Relaxed structures from a DFT study of an adlayer of atomic Si on Ni(111)

They can include metastable forms and reference structures, such as a clean host or a free molecule. Learned potentials proposed many of the starting structures, and made any amorphous part.

A slab (Ni64Si8, net moment 32.2 μB), relaxed in rev-vdW-DF2 with the first 32 atoms held:
72
Lattice="9.8909 0 0 -4.9455 8.5658 0 0 0 22.5" pbc="T T F"
Ni 0 0 6
Ni 2.473 0 6
Ni 4.946 0 6
Ni 7.418 0 6
Ni -1.236 2.141 6
Ni 1.236 2.141 6
Ni 3.709 2.141 6
Ni 6.182 2.141 6
Ni -2.473 4.283 6
Ni 0 4.283 6
Ni 2.473 4.283 6
Ni 4.946 4.283 6
Ni -3.709 6.424 6
Ni -1.236 6.424 6
Ni 1.236 6.424 6
Ni 3.709 6.424 6
Ni 0 1.428 8.019
Ni 2.473 1.428 8.019
Ni 4.946 1.428 8.019
Ni 7.418 1.428 8.019
Ni -1.236 3.569 8.019
Ni 1.236 3.569 8.019
Ni 3.709 3.569 8.019
Ni 6.182 3.569 8.019
Ni -2.473 5.71 8.019
Ni 0 5.71 8.019
Ni 2.473 5.71 8.019
Ni 4.946 5.71 8.019
Ni -3.709 7.852 8.019
Ni -1.236 7.852 8.019
Ni 1.236 7.852 8.019
Ni 3.709 7.852 8.019
Ni 1.238 0.712 10.024
Ni 3.713 0.707 10.035
Ni 6.195 0.71 10.041
Ni 8.66 0.706 10.035
Ni 2.482 2.85 10.032
Ni 4.957 2.843 10.024
Ni 7.419 2.847 10.025
Ni 0.013 2.854 10.025
Ni -1.228 4.993 10.028
Ni 1.247 5.003 10.034
Ni 3.717 4.999 10.04
Ni 6.19 4.998 10.027
Ni -2.465 7.133 10.012
Ni 0.011 7.134 10.042
Ni 4.942 7.13 10.03
Ni 2.482 7.137 10.051
Ni 4.986 0.01 12.083
Ni -1.236 2.145 12.052
Ni 1.251 2.111 12.078
Ni 3.748 2.144 12.087
Ni 6.204 2.133 12.052
Ni 4.969 4.245 12.062
Ni -2.454 4.25 12.065
Ni 0.025 4.288 12.068
Ni 2.47 4.282 12.067
Ni -3.696 6.447 12.057
Ni -1.247 6.426 12.072
Ni 1.275 6.418 12.114
Ni 3.725 6.438 12.125
Ni -4.908 8.532 12.068
Ni -2.495 8.535 12.055
Ni 2.468 8.551 12.122
Si 3.623 0.65 13.837
Si 8.718 0.674 13.813
Si 6.194 5.058 13.827
Si 0.004 2.865 13.946
Si 3.703 4.999 13.887
Si 0.057 7.132 13.896
Si 2.473 2.848 13.965
Si -1.221 5 13.957

A slab (Ni64Si8, net moment 32.6 μB), relaxed in rev-vdW-DF2 with the first 32 atoms held:
72
Lattice="9.8909 0 0 -4.9455 8.5658 0 0 0 22.5" pbc="T T F"
Ni 0 0 6
Ni 2.473 0 6
Ni 4.946 0 6
Ni 7.418 0 6
Ni -1.236 2.141 6
Ni 1.236 2.141 6
Ni 3.709 2.141 6
Ni 6.182 2.141 6
Ni -2.473 4.283 6
Ni 0 4.283 6
Ni 2.473 4.283 6
Ni 4.946 4.283 6
Ni -3.709 6.424 6
Ni -1.236 6.424 6
Ni 1.236 6.424 6
Ni 3.709 6.424 6
Ni 0 1.428 8.019
Ni 2.473 1.428 8.019
Ni 4.946 1.428 8.019
Ni 7.418 1.428 8.019
Ni -1.236 3.569 8.019
Ni 1.236 3.569 8.019
Ni 3.709 3.569 8.019
Ni 6.182 3.569 8.019
Ni -2.473 5.71 8.019
Ni 0 5.71 8.019
Ni 2.473 5.71 8.019
Ni 4.946 5.71 8.019
Ni -3.709 7.852 8.019
Ni -1.236 7.852 8.019
Ni 1.236 7.852 8.019
Ni 3.709 7.852 8.019
Ni 1.248 0.716 10.026
Ni 3.717 0.695 10.008
Ni 6.19 0.716 10.038
Ni 8.659 0.717 10.027
Ni 2.475 2.847 10.005
Ni 0.005 2.852 10.042
Ni 4.964 2.858 10.046
Ni 7.426 2.852 10.045
Ni -1.237 4.992 10.041
Ni 1.236 5.003 10.014
Ni 3.73 4.99 10.034
Ni -2.473 7.133 10.036
Ni 0.011 7.129 10.021
Ni 2.483 7.134 10.035
Ni 4.955 7.136 10.036
Ni 6.19 4.985 10.055
Ni 3.715 2.124 12.006
Ni 2.483 4.261 12.007
Ni 0.018 0.044 12.058
Ni 2.466 0.007 12.08
Ni 7.468 0.002 12.072
Ni -1.217 2.138 12.058
Ni 1.243 2.131 12.055
Ni 6.217 2.153 12.124
Ni 0.026 4.25 12.081
Ni 7.419 4.246 12.126
Ni -1.212 6.431 12.065
Ni 1.244 6.425 12.085
Ni 3.732 6.396 12.086
Ni 6.203 6.382 12.094
Ni 0.007 8.539 12.053
Ni 4.958 4.261 12.164
Si 3.578 3.451 13.844
Si 4.978 7.247 13.838
Si 6.208 0.698 13.872
Si 3.72 0.819 13.904
Si 1.366 4.901 13.908
Si -1.204 4.97 13.873
Si 2.497 7.127 13.972
Si -2.424 7.169 13.961

A slab (Ni64Si10, net moment 33.2 μB), relaxed in rev-vdW-DF2 with the first 32 atoms held:
74
Lattice="9.8909 0 0 -4.9455 8.5658 0 0 0 22.5" pbc="T T F"
Ni 0 0 6
Ni 2.473 0 6
Ni 4.946 0 6
Ni 7.418 0 6
Ni -1.236 2.141 6
Ni 1.236 2.141 6
Ni 3.709 2.141 6
Ni 6.182 2.141 6
Ni -2.473 4.283 6
Ni 0 4.283 6
Ni 2.473 4.283 6
Ni 4.946 4.283 6
Ni -3.709 6.424 6
Ni -1.236 6.424 6
Ni 1.236 6.424 6
Ni 3.709 6.424 6
Ni 0 1.428 8.019
Ni 2.473 1.428 8.019
Ni 4.946 1.428 8.019
Ni 7.418 1.428 8.019
Ni -1.236 3.569 8.019
Ni 1.236 3.569 8.019
Ni 3.709 3.569 8.019
Ni 6.182 3.569 8.019
Ni -2.473 5.71 8.019
Ni 0 5.71 8.019
Ni 2.473 5.71 8.019
Ni 4.946 5.71 8.019
Ni -3.709 7.852 8.019
Ni -1.236 7.852 8.019
Ni 1.236 7.852 8.019
Ni 3.709 7.852 8.019
Ni 1.244 0.723 9.989
Ni 3.735 0.718 10.025
Ni 8.645 0.719 10.025
Ni 0.004 2.85 10.046
Ni 2.486 2.85 10.045
Ni -1.23 4.988 10.046
Ni 1.245 4.992 10.037
Ni 3.72 4.988 10.045
Ni 6.191 4.972 10.025
Ni -2.453 7.127 9.989
Ni 0.01 7.137 10.046
Ni 2.479 7.137 10.046
Ni 4.941 7.127 9.989
Ni 6.191 0.709 10.056
Ni 4.955 2.85 10.053
Ni 7.427 2.85 10.056
Ni -3.698 6.429 11.961
Ni -4.92 8.551 11.96
Ni -2.471 8.553 11.961
Ni 4.969 0.013 12.137
Ni 7.425 0.01 12.136
Ni 1.251 2.122 12.091
Ni 3.746 2.131 12.131
Ni 6.197 2.133 12.056
Ni 8.649 2.131 12.136
Ni 0.022 4.282 12.089
Ni 2.477 4.28 12.091
Ni 4.973 4.256 12.131
Ni 7.418 4.256 12.137
Ni -1.236 6.424 12.095
Ni 1.248 6.405 12.089
Ni 3.733 6.421 12.091
Si -3.694 7.843 13.807
Si 3.477 0.561 13.915
Si 8.915 0.564 13.915
Si 6.197 5.274 13.915
Si 0.018 2.862 13.996
Si 2.493 2.859 13.996
Si -1.21 4.982 14
Si 3.716 4.977 13.996
Si 0.026 7.122 14
Si 2.475 7.119 13.996

A slab (Ni64Si10, net moment 32.5 μB), relaxed in rev-vdW-DF2 with the first 32 atoms held:
74
Lattice="9.8909 0 0 -4.9455 8.5658 0 0 0 22.5" pbc="T T F"
Ni 0 0 6
Ni 2.473 0 6
Ni 4.946 0 6
Ni 7.418 0 6
Ni -1.236 2.141 6
Ni 1.236 2.141 6
Ni 3.709 2.141 6
Ni 6.182 2.141 6
Ni -2.473 4.283 6
Ni 0 4.283 6
Ni 2.473 4.283 6
Ni 4.946 4.283 6
Ni -3.709 6.424 6
Ni -1.236 6.424 6
Ni 1.236 6.424 6
Ni 3.709 6.424 6
Ni 0 1.428 8.019
Ni 2.473 1.428 8.019
Ni 4.946 1.428 8.019
Ni 7.418 1.428 8.019
Ni -1.236 3.569 8.019
Ni 1.236 3.569 8.019
Ni 3.709 3.569 8.019
Ni 6.182 3.569 8.019
Ni -2.473 5.71 8.019
Ni 0 5.71 8.019
Ni 2.473 5.71 8.019
Ni 4.946 5.71 8.019
Ni -3.709 7.852 8.019
Ni -1.236 7.852 8.019
Ni 1.236 7.852 8.019
Ni 3.709 7.852 8.019
Ni 8.655 0.709 10.037
Ni 0.003 2.837 10.024
Ni 7.415 2.837 10.024
Ni -1.236 4.997 9.964
Ni 1.253 5.003 10.024
Ni 6.164 5.003 10.024
Ni -2.487 7.15 10.024
Ni 2.477 7.141 10.037
Ni 4.941 7.141 10.037
Ni 0.014 7.15 10.024
Ni 1.242 0.717 10.058
Ni 3.709 0.713 10.058
Ni 6.176 0.717 10.058
Ni 2.472 2.856 10.058
Ni 4.946 2.856 10.058
Ni 3.709 4.991 10.058
Ni -2.458 4.291 11.96
Ni -0.015 4.291 11.96
Ni -1.236 6.407 11.96
Ni 2.488 0.015 12.139
Ni 4.931 0.015 12.139
Ni -1.236 2.145 12.091
Ni 1.257 2.146 12.139
Ni 3.709 2.142 12.058
Ni 6.161 2.147 12.139
Ni 2.478 4.262 12.14
Ni 4.94 4.263 12.139
Ni -3.706 6.422 12.091
Ni 1.233 6.422 12.091
Ni 3.709 6.432 12.088
Ni 2.479 8.562 12.088
Ni 4.939 8.562 12.088
Si -1.237 4.996 13.815
Si 0.977 3.719 13.92
Si 6.441 3.72 13.92
Si -1.236 7.552 13.92
Si 0.001 1.413 13.996
Si 7.416 1.413 13.996
Si 2.486 5.718 13.996
Si 4.931 5.718 13.996
Si -3.721 7.861 13.996
Si 1.248 7.862 13.996

A slab (Ni64Si10, net moment 31.4 μB), relaxed in rev-vdW-DF2 with the first 32 atoms held:
74
Lattice="9.8909 0 0 -4.9455 8.5658 0 0 0 22.5" pbc="T T F"
Ni 0 0 6
Ni 2.473 0 6
Ni 4.946 0 6
Ni 7.418 0 6
Ni -1.236 2.141 6
Ni 1.236 2.141 6
Ni 3.709 2.141 6
Ni 6.182 2.141 6
Ni -2.473 4.283 6
Ni 0 4.283 6
Ni 2.473 4.283 6
Ni 4.946 4.283 6
Ni -3.709 6.424 6
Ni -1.236 6.424 6
Ni 1.236 6.424 6
Ni 3.709 6.424 6
Ni 0 1.428 8.019
Ni 2.473 1.428 8.019
Ni 4.946 1.428 8.019
Ni 7.418 1.428 8.019
Ni -1.236 3.569 8.019
Ni 1.236 3.569 8.019
Ni 3.709 3.569 8.019
Ni 6.182 3.569 8.019
Ni -2.473 5.71 8.019
Ni 0 5.71 8.019
Ni 2.473 5.71 8.019
Ni 4.946 5.71 8.019
Ni -3.709 7.852 8.019
Ni -1.236 7.852 8.019
Ni 1.236 7.852 8.019
Ni 3.709 7.852 8.019
Ni 1.237 0.716 10.03
Ni 3.714 0.72 10.022
Ni 6.193 0.717 10.029
Ni 8.661 0.711 10.04
Ni 0.009 2.839 10.025
Ni 7.423 2.841 10.023
Ni -1.23 5.008 9.997
Ni 1.262 4.997 10.024
Ni 6.168 4.996 10.024
Ni -2.465 7.123 10.032
Ni 0.006 7.123 10.03
Ni 2.484 7.135 10.039
Ni 4.949 7.134 10.038
Ni 2.484 2.846 10.073
Ni 4.946 2.846 10.07
Ni 3.715 4.983 10.057
Ni -2.458 4.29 11.97
Ni 0.011 4.291 11.971
Ni -2.472 8.548 12.015
Ni 0.021 8.55 12.01
Ni -1.226 2.15 12.104
Ni 1.257 2.13 12.129
Ni 6.184 2.13 12.122
Ni 2.494 4.247 12.142
Ni 4.946 4.245 12.141
Ni -3.696 6.413 12.096
Ni 1.247 6.415 12.094
Ni 3.722 6.413 12.098
Ni 4.944 8.546 12.08
Ni 2.497 8.55 12.085
Ni 3.722 2.106 12.185
Ni -1.222 6.432 12.152
Si -1.228 4.859 13.808
Si 3.72 0.462 13.856
Si 1.036 3.654 13.911
Si 6.403 3.654 13.909
Si -3.571 7.877 13.933
Si 1.119 7.881 13.927
Si 0.002 1.363 13.993
Si 7.431 1.371 13.996
Si 2.474 5.727 13.987
Si 4.968 5.728 13.99

A slab (Ni64Si10, net moment 31.8 μB), relaxed in rev-vdW-DF2 with the first 32 atoms held:
74
Lattice="9.8909 0 0 -4.9455 8.5658 0 0 0 22.5" pbc="T T F"
Ni 0 0 6
Ni 2.473 0 6
Ni 4.946 0 6
Ni 7.418 0 6
Ni -1.236 2.141 6
Ni 1.236 2.141 6
Ni 3.709 2.141 6
Ni 6.182 2.141 6
Ni -2.473 4.283 6
Ni 0 4.283 6
Ni 2.473 4.283 6
Ni 4.946 4.283 6
Ni -3.709 6.424 6
Ni -1.236 6.424 6
Ni 1.236 6.424 6
Ni 3.709 6.424 6
Ni 0 1.428 8.019
Ni 2.473 1.428 8.019
Ni 4.946 1.428 8.019
Ni 7.418 1.428 8.019
Ni -1.236 3.569 8.019
Ni 1.236 3.569 8.019
Ni 3.709 3.569 8.019
Ni 6.182 3.569 8.019
Ni -2.473 5.71 8.019
Ni 0 5.71 8.019
Ni 2.473 5.71 8.019
Ni 4.946 5.71 8.019
Ni -3.709 7.852 8.019
Ni -1.236 7.852 8.019
Ni 1.236 7.852 8.019
Ni 3.709 7.852 8.019
Ni 1.244 0.717 9.994
Ni 3.734 0.716 10.022
Ni 8.646 0.716 10.021
Ni 0.005 2.849 10.046
Ni 2.482 2.849 10.044
Ni 4.958 2.842 10.044
Ni 7.42 2.841 10.047
Ni -1.215 4.997 10.014
Ni 1.244 4.999 10.035
Ni 3.704 4.997 10.013
Ni 6.192 4.993 10.014
Ni -2.469 7.116 10.025
Ni 0.008 7.144 10.047
Ni 2.479 7.144 10.047
Ni 4.955 7.116 10.025
Ni 6.191 0.716 10.073
Ni -2.451 4.285 12.011
Ni 4.95 4.284 12.006
Ni -4.93 8.543 11.969
Ni -2.464 8.544 11.97
Ni 4.971 0.023 12.137
Ni 7.42 0.019 12.137
Ni 1.251 2.109 12.102
Ni 3.736 2.135 12.119
Ni 8.657 2.134 12.124
Ni 0.028 4.286 12.077
Ni 2.469 4.282 12.079
Ni -1.226 6.418 12.092
Ni 1.249 6.415 12.095
Ni 3.726 6.415 12.093
Ni 6.194 2.165 12.186
Ni 6.192 6.404 12.158
Si -3.695 7.981 13.81
Si 3.52 0.618 13.909
Si 8.869 0.616 13.909
Si 6.194 3.827 13.855
Si 3.836 4.949 13.924
Si -1.341 4.958 13.93
Si 0.022 2.901 13.988
Si 2.48 2.891 13.992
Si 0.003 7.107 13.985
Si 2.493 7.105 13.984

A slab (Ni64Si11, net moment 32.3 μB), relaxed in rev-vdW-DF2 with the first 32 atoms held:
75
Lattice="9.8909 0 0 -4.9455 8.5658 0 0 0 22.5" pbc="T T F"
Ni 0 0 6
Ni 2.473 0 6
Ni 4.946 0 6
Ni 7.418 0 6
Ni -1.236 2.141 6
Ni 1.236 2.141 6
Ni 3.709 2.141 6
Ni 6.182 2.141 6
Ni -2.473 4.283 6
Ni 0 4.283 6
Ni 2.473 4.283 6
Ni 4.946 4.283 6
Ni -3.709 6.424 6
Ni -1.236 6.424 6
Ni 1.236 6.424 6
Ni 3.709 6.424 6
Ni 0 1.428 8.019
Ni 2.473 1.428 8.019
Ni 4.946 1.428 8.019
Ni 7.418 1.428 8.019
Ni -1.236 3.569 8.019
Ni 1.236 3.569 8.019
Ni 3.709 3.569 8.019
Ni 6.182 3.569 8.019
Ni -2.473 5.71 8.019
Ni 0 5.71 8.019
Ni 2.473 5.71 8.019
Ni 4.946 5.71 8.019
Ni -3.709 7.852 8.019
Ni -1.236 7.852 8.019
Ni 1.236 7.852 8.019
Ni 3.709 7.852 8.019
Ni 1.256 0.726 10.025
Ni 3.707 0.707 10.004
Ni 6.196 0.709 10.02
Ni 8.66 0.716 10.02
Ni 7.42 2.845 10.02
Ni 0.011 2.855 10.039
Ni 4.946 2.854 10.039
Ni -1.23 5.002 10.006
Ni 6.168 4.996 10.025
Ni -2.466 7.135 10.045
Ni 0.013 7.115 10.025
Ni 2.481 7.129 10.039
Ni 4.959 7.129 10.006
Ni 2.468 2.872 10.081
Ni 1.267 4.994 10.08
Ni 3.703 4.972 10.078
Ni 0.023 0.001 11.992
Ni 3.697 2.105 12.032
Ni -0.002 4.31 12.029
Ni 7.415 4.285 11.992
Ni 3.76 6.412 12.033
Ni 0.007 8.545 11.99
Ni 2.467 -0.001 12.096
Ni 1.235 2.138 12.136
Ni 6.175 2.112 12.083
Ni -1.235 2.162 12.083
Ni 4.957 4.265 12.133
Ni -1.208 6.426 12.102
Ni 1.256 6.43 12.132
Ni 6.194 6.398 12.098
Ni 2.512 8.554 12.085
Ni 2.479 4.283 12.691
Si 3.827 0.656 13.9
Si -0.062 1.205 13.945
Si 6.415 3.605 13.94
Si -1.334 4.918 13.902
Si 4.948 7.26 13.906
Si 1.097 8.029 13.94
Si 7.431 1.427 13.998
Si 3.994 3.167 14.012
Si 0.762 3.525 14.017
Si 2.689 6.149 14.016
Si -2.467 7.135 13.995

A slab (Ni64Si11, net moment 31 μB), relaxed in rev-vdW-DF2 with the first 32 atoms held:
75
Lattice="9.8909 0 0 -4.9455 8.5658 0 0 0 22.5" pbc="T T F"
Ni 0 0 6
Ni 2.473 0 6
Ni 4.946 0 6
Ni 7.418 0 6
Ni -1.236 2.141 6
Ni 1.236 2.141 6
Ni 3.709 2.141 6
Ni 6.182 2.141 6
Ni -2.473 4.283 6
Ni 0 4.283 6
Ni 2.473 4.283 6
Ni 4.946 4.283 6
Ni -3.709 6.424 6
Ni -1.236 6.424 6
Ni 1.236 6.424 6
Ni 3.709 6.424 6
Ni 0 1.428 8.019
Ni 2.473 1.428 8.019
Ni 4.946 1.428 8.019
Ni 7.418 1.428 8.019
Ni -1.236 3.569 8.019
Ni 1.236 3.569 8.019
Ni 3.709 3.569 8.019
Ni 6.182 3.569 8.019
Ni -2.473 5.71 8.019
Ni 0 5.71 8.019
Ni 2.473 5.71 8.019
Ni 4.946 5.71 8.019
Ni -3.709 7.852 8.019
Ni -1.236 7.852 8.019
Ni 1.236 7.852 8.019
Ni 3.709 7.852 8.019
Ni 1.229 0.713 10.03
Ni 3.712 0.712 9.973
Ni 6.202 0.722 10.019
Ni 0.005 2.852 10.039
Ni 2.469 2.861 10.029
Ni 4.966 2.865 10.033
Ni 7.431 2.853 10.041
Ni -1.228 4.986 10.041
Ni -2.47 7.116 10.032
Ni 0.003 7.117 10.018
Ni 2.462 7.145 10.02
Ni 8.666 0.7 10.059
Ni 1.253 4.994 10.059
Ni 3.719 4.985 10.052
Ni 6.185 4.995 10.071
Ni 4.96 7.135 10.051
Ni 4.947 0 11.957
Ni 3.724 2.119 11.982
Ni 3.675 6.443 12.004
Ni -2.446 8.564 11.984
Ni -1.215 2.139 12.096
Ni 1.259 2.128 12.093
Ni 6.2 2.126 12.095
Ni -2.441 4.264 12.098
Ni 0.012 4.265 12.097
Ni 2.497 4.28 12.149
Ni -1.212 6.416 12.094
Ni 1.262 6.427 12.115
Ni 2.483 8.543 12.116
Ni 4.948 4.283 12.194
Ni -3.702 6.422 12.184
Ni -4.931 8.544 12.153
Si 3.765 0.682 13.823
Si 4.613 5.925 13.909
Si 1.006 7.985 13.917
Si 0.028 1.428 14.009
Si 7.487 1.368 14
Si 3.729 3.216 13.982
Si 1.254 3.546 14.009
Si 6.285 3.518 14.014
Si -2.373 5.646 14.01
Si 0.09 5.681 14.001
Si -3.396 8.011 13.984

A slab (Ni64Si11, net moment 32.2 μB), relaxed in rev-vdW-DF2 with the first 32 atoms held:
75
Lattice="9.8909 0 0 -4.9455 8.5658 0 0 0 22.5" pbc="T T F"
Ni 0 0 6
Ni 2.473 0 6
Ni 4.946 0 6
Ni 7.418 0 6
Ni -1.236 2.141 6
Ni 1.236 2.141 6
Ni 3.709 2.141 6
Ni 6.182 2.141 6
Ni -2.473 4.283 6
Ni 0 4.283 6
Ni 2.473 4.283 6
Ni 4.946 4.283 6
Ni -3.709 6.424 6
Ni -1.236 6.424 6
Ni 1.236 6.424 6
Ni 3.709 6.424 6
Ni 0 1.428 8.019
Ni 2.473 1.428 8.019
Ni 4.946 1.428 8.019
Ni 7.418 1.428 8.019
Ni -1.236 3.569 8.019
Ni 1.236 3.569 8.019
Ni 3.709 3.569 8.019
Ni 6.182 3.569 8.019
Ni -2.473 5.71 8.019
Ni 0 5.71 8.019
Ni 2.473 5.71 8.019
Ni 4.946 5.71 8.019
Ni -3.709 7.852 8.019
Ni -1.236 7.852 8.019
Ni 1.236 7.852 8.019
Ni 3.709 7.852 8.019
Ni 1.243 0.707 10.045
Ni 3.718 0.688 10.019
Ni 6.194 0.708 10.044
Ni 8.664 0.707 10.037
Ni 2.467 2.846 9.996
Ni 4.965 2.848 9.997
Ni 7.429 2.852 10.049
Ni 1.226 4.999 10.035
Ni 3.718 5 9.999
Ni 6.208 4.999 10.036
Ni -2.478 7.136 10.034
Ni 0.023 7.136 10.03
Ni 2.48 7.131 10.048
Ni 4.958 7.13 10.049
Ni 0.006 2.855 10.055
Ni -1.227 4.989 10.052
Ni 3.717 2.146 11.964
Ni 2.494 4.269 11.982
Ni 4.949 4.271 11.993
Ni -1.218 6.474 12.008
Ni 1.261 2.127 12.099
Ni 6.175 2.125 12.1
Ni 8.664 2.112 12.094
Ni -3.676 6.412 12.148
Ni 1.235 6.414 12.139
Ni 3.723 6.399 12.092
Ni -2.45 8.547 12.115
Ni 0.001 8.547 12.109
Ni 2.497 8.557 12.097
Ni 4.949 8.555 12.098
Ni -2.461 4.274 12.16
Ni 0.013 4.283 12.183
Si 3.721 3.522 13.824
Si 3.72 0.969 13.911
Si -1.273 5.381 13.907
Si 1.261 0.634 14.005
Si 6.172 0.625 14.005
Si 7.428 2.741 14.011
Si 0.002 2.753 14.012
Si 1.522 4.821 13.978
Si 5.931 4.822 13.989
Si 2.496 7.118 14.009
Si 4.943 7.121 14.008

A slab (Ni64Si11, net moment 32 μB), relaxed in rev-vdW-DF2 with the first 32 atoms held:
75
Lattice="9.8909 0 0 -4.9455 8.5658 0 0 0 22.5" pbc="T T F"
Ni 0 0 6
Ni 2.473 0 6
Ni 4.946 0 6
Ni 7.418 0 6
Ni -1.236 2.141 6
Ni 1.236 2.141 6
Ni 3.709 2.141 6
Ni 6.182 2.141 6
Ni -2.473 4.283 6
Ni 0 4.283 6
Ni 2.473 4.283 6
Ni 4.946 4.283 6
Ni -3.709 6.424 6
Ni -1.236 6.424 6
Ni 1.236 6.424 6
Ni 3.709 6.424 6
Ni 0 1.428 8.019
Ni 2.473 1.428 8.019
Ni 4.946 1.428 8.019
Ni 7.418 1.428 8.019
Ni -1.236 3.569 8.019
Ni 1.236 3.569 8.019
Ni 3.709 3.569 8.019
Ni 6.182 3.569 8.019
Ni -2.473 5.71 8.019
Ni 0 5.71 8.019
Ni 2.473 5.71 8.019
Ni 4.946 5.71 8.019
Ni -3.709 7.852 8.019
Ni -1.236 7.852 8.019
Ni 1.236 7.852 8.019
Ni 3.709 7.852 8.019
Ni 1.256 0.723 10.045
Ni 3.71 0.717 10.031
Ni 6.2 0.713 10.014
Ni 8.669 0.712 10.022
Ni 0.014 2.842 10.033
Ni 7.419 2.84 10.012
Ni -1.231 5.001 9.988
Ni 1.262 4.992 10.03
Ni 6.166 5.001 10.016
Ni -2.47 7.138 10.041
Ni 0.015 7.117 10.006
Ni 4.949 7.128 10.046
Ni 4.943 2.846 10.054
Ni 2.478 2.854 10.091
Ni 3.709 4.993 10.074
Ni 2.494 7.129 10.052
Ni -2.466 4.275 11.952
Ni -0.003 4.303 11.986
Ni 0.037 8.54 11.973
Ni -4.924 8.565 12.035
Ni 2.49 0.008 12.105
Ni 6.181 2.124 12.1
Ni -1.231 2.152 12.073
Ni 4.947 4.247 12.102
Ni -3.669 6.397 12.109
Ni -1.195 6.421 12.061
Ni 1.261 6.418 12.09
Ni 2.513 8.564 12.066
Ni 1.251 2.147 12.191
Ni 3.722 2.132 12.154
Ni 2.489 4.269 12.185
Ni 3.744 6.437 12.195
Si 3.958 0.653 13.883
Si 6.356 3.64 13.893
Si -1.347 4.857 13.858
Si 1.196 7.915 13.899
Si -0.059 1.31 13.974
Si 7.416 1.412 13.984
Si 0.826 3.621 13.983
Si -2.223 7.139 14.015
Si 5.322 7.463 14.016
Si 4.471 5.244 14.12
Si 2.141 5.625 14.11

A slab (Ni64Si12, net moment 33 μB), relaxed in rev-vdW-DF2 with the first 32 atoms held:
76
Lattice="9.8909 0 0 -4.9455 8.5658 0 0 0 22.5" pbc="T T F"
Ni 0 0 6
Ni 2.473 0 6
Ni 4.946 0 6
Ni 7.418 0 6
Ni -1.236 2.141 6
Ni 1.236 2.141 6
Ni 3.709 2.141 6
Ni 6.182 2.141 6
Ni -2.473 4.283 6
Ni 0 4.283 6
Ni 2.473 4.283 6
Ni 4.946 4.283 6
Ni -3.709 6.424 6
Ni -1.236 6.424 6
Ni 1.236 6.424 6
Ni 3.709 6.424 6
Ni 0 1.428 8.019
Ni 2.473 1.428 8.019
Ni 4.946 1.428 8.019
Ni 7.418 1.428 8.019
Ni -1.236 3.569 8.019
Ni 1.236 3.569 8.019
Ni 3.709 3.569 8.019
Ni 6.182 3.569 8.019
Ni -2.473 5.71 8.019
Ni 0 5.71 8.019
Ni 2.473 5.71 8.019
Ni 4.946 5.71 8.019
Ni -3.709 7.852 8.019
Ni -1.236 7.852 8.019
Ni 1.236 7.852 8.019
Ni 3.709 7.852 8.019
Ni 1.268 0.714 10.027
Ni 8.66 0.717 10.011
Ni 2.474 2.845 10.012
Ni 4.951 2.841 10.037
Ni 7.417 2.828 10.028
Ni 0.007 2.85 10.046
Ni -1.221 4.991 10.013
Ni 1.229 5.011 10.027
Ni 3.714 4.998 10.006
Ni 6.188 4.987 10.007
Ni -2.456 7.136 10.038
Ni 2.471 7.142 10.038
Ni 4.959 7.133 10.007
Ni 3.729 0.688 10.09
Ni 6.165 0.708 10.091
Ni 0.019 7.156 10.091
Ni 7.445 0.024 12.047
Ni 3.688 2.127 12.045
Ni -2.461 4.261 11.985
Ni 2.474 4.284 11.983
Ni 4.936 4.281 12.04
Ni -3.689 6.395 12.042
Ni 3.739 6.433 12.039
Ni -4.919 8.565 11.985
Ni -1.238 2.143 12.102
Ni 1.25 2.115 12.1
Ni 0.031 4.284 12.1
Ni -1.199 6.388 12.051
Ni 1.268 6.426 12.147
Ni -2.461 8.538 12.143
Ni 6.178 2.143 12.15
Ni 0.011 8.559 12.557
Si 8.797 0.634 13.913
Si 2.48 3.001 13.911
Si 6.333 3.756 13.941
Si -1.354 4.91 13.915
Si 2.587 5.484 13.938
Si -3.939 7.864 13.942
Si 4.739 1.945 14.038
Si 0.01 2.847 14.005
Si 4.959 5.702 13.966
Si -1.571 7.398 14.036
Si 1.81 7.772 14.036
Si 0.012 8.56 15.336

A slab (Ni64Si12, net moment 31.9 μB), relaxed in rev-vdW-DF2 with the first 32 atoms held:
76
Lattice="9.8909 0 0 -4.9455 8.5658 0 0 0 22.5" pbc="T T F"
Ni 0 0 6
Ni 2.473 0 6
Ni 4.946 0 6
Ni 7.418 0 6
Ni -1.236 2.141 6
Ni 1.236 2.141 6
Ni 3.709 2.141 6
Ni 6.182 2.141 6
Ni -2.473 4.283 6
Ni 0 4.283 6
Ni 2.473 4.283 6
Ni 4.946 4.283 6
Ni -3.709 6.424 6
Ni -1.236 6.424 6
Ni 1.236 6.424 6
Ni 3.709 6.424 6
Ni 0 1.428 8.019
Ni 2.473 1.428 8.019
Ni 4.946 1.428 8.019
Ni 7.418 1.428 8.019
Ni -1.236 3.569 8.019
Ni 1.236 3.569 8.019
Ni 3.709 3.569 8.019
Ni 6.182 3.569 8.019
Ni -2.473 5.71 8.019
Ni 0 5.71 8.019
Ni 2.473 5.71 8.019
Ni 4.946 5.71 8.019
Ni -3.709 7.852 8.019
Ni -1.236 7.852 8.019
Ni 1.236 7.852 8.019
Ni 3.709 7.852 8.019
Ni 0.003 2.844 10.034
Ni 2.47 2.84 10.004
Ni 4.95 2.849 10.027
Ni 7.42 2.832 10.011
Ni -1.214 5.007 10.012
Ni 1.237 4.997 10
Ni 3.72 5.003 10.012
Ni 6.182 5.001 10.009
Ni 0.011 7.143 10.039
Ni 4.962 7.136 10.027
Ni 1.263 0.7 10.054
Ni 3.71 0.697 10.068
Ni 6.192 0.7 10.074
Ni 8.65 0.704 10.053
Ni -2.456 7.145 10.076
Ni 2.488 7.157 10.056
Ni -2.455 4.283 11.943
Ni 3.706 2.163 12.046
Ni 2.489 4.275 11.97
Ni 1.275 6.394 12.037
Ni -4.931 8.559 12.034
Ni 1.242 2.116 12.082
Ni -1.241 2.153 12.08
Ni 6.173 2.152 12.097
Ni 0.035 4.284 12.076
Ni 4.95 4.276 12.07
Ni -3.68 6.408 12.086
Ni -1.186 6.412 12.121
Ni 3.74 6.435 12.081
Ni 0.017 8.565 12.139
Ni -2.449 8.563 12.35
Ni 2.481 8.559 12.328
Si 2.437 3.038 13.913
Si 6.362 3.669 13.879
Si -1.396 4.866 13.89
Si 2.516 5.517 13.902
Si 8.927 0.763 14.001
Si 3.968 1.136 14.044
Si 0.047 2.917 13.999
Si 4.912 5.622 13.996
Si 0.94 7.387 14.033
Si -3.986 7.785 14.008
Si 6.468 1.193 14.201
Si -1.556 7.327 14.242
